Monoclinic CdSnGeO2Br2 from first principles

CdSnGeO2Br2 was modelled from CdSn2O2Br2 (C2/m; itself a constructed crystal) by replacing 50% of the Sn by Ge in an ordered pattern.

r2SCAN+rVV10: meta-GGA DFT (our DFT code), gave the structure
HSE06: hybrid DFT (our DFT code), at the r2SCAN+rVV10 geometry
rVV10: plane-wave DFT (our DFT code), relaxed for itself

Computing times, on virtual CPUs of a shared AMD EPYC server
Method | k-points | One run
r2SCAN+rVV10 (our DFT code) | 7×7×7 | 1.8 min on 1 CPU
r2SCAN+rVV10 (VASP) | 7×7×7 | not given
rVV10 (our DFT code) | 7×7×7 | 93 s on 1 CPU
r2SCAN (VASP) | 7×7×7 | not given
HLE17 (VASP) | 7×7×7 | not given
HSE06 (our DFT code) | 4×4×4 | 81 s on 1 CPU
DD-RSH-CAM (VASP) | 4×4×4 | not given
One run is the wall time to compute the 7-atom cell from scratch, at fixed geometry with those k-points, plus any analysis of its bands, orbitals and charges, which differs between methods. One run of DD-RSH-CAM (VASP) leaves out the run for its permittivity.

A machine-learned potential finds that this structure, once disturbed, distorts and gains at least 6 meV per atom. The formation energy's elemental references include the Br2 molecule.

data_CdSnGeO2Br2
_symmetry_space_group_name_H-M 'Cm'
_symmetry_Int_Tables_number 8
_cell_length_a 12.489
_cell_length_b 3.671
_cell_length_c 8.196
_cell_angle_alpha 90
_cell_angle_beta 126.35
_cell_angle_gamma 90
loop_
_atom_site_label
_atom_site_fract_x
_atom_site_fract_y
_atom_site_fract_z
O1 0.7978 0 0.9428
O2 0.207 0 0.0635
Br1 0.5789 0 0.3078
Br2 0.4183 0 0.7072
Cd1 0.0092 0 0.016
Ge1 0.8122 0 0.1876
Sn1 0.1766 0 0.7751

Method | Band gap (eV) | Formation energy (eV/atom) | Volume per atom (Å³) | Harmonic-mean electron mass (m_e)
r2SCAN+rVV10 | 2.42 | −1.222 | 21.62 | 0.503
HSE06 | 2.97 | n/a | n/a | n/a
rVV10 | 1.97 | −1.232 | 22.25 | 0.451

In r2SCAN+rVV10 the gap is indirect; the conduction edge is mainly Sn p and Ge p.

At 0 K, r2SCAN+rVV10 finds it unstable, with imaginary vibration at the zone centre (down to 128i cm⁻¹).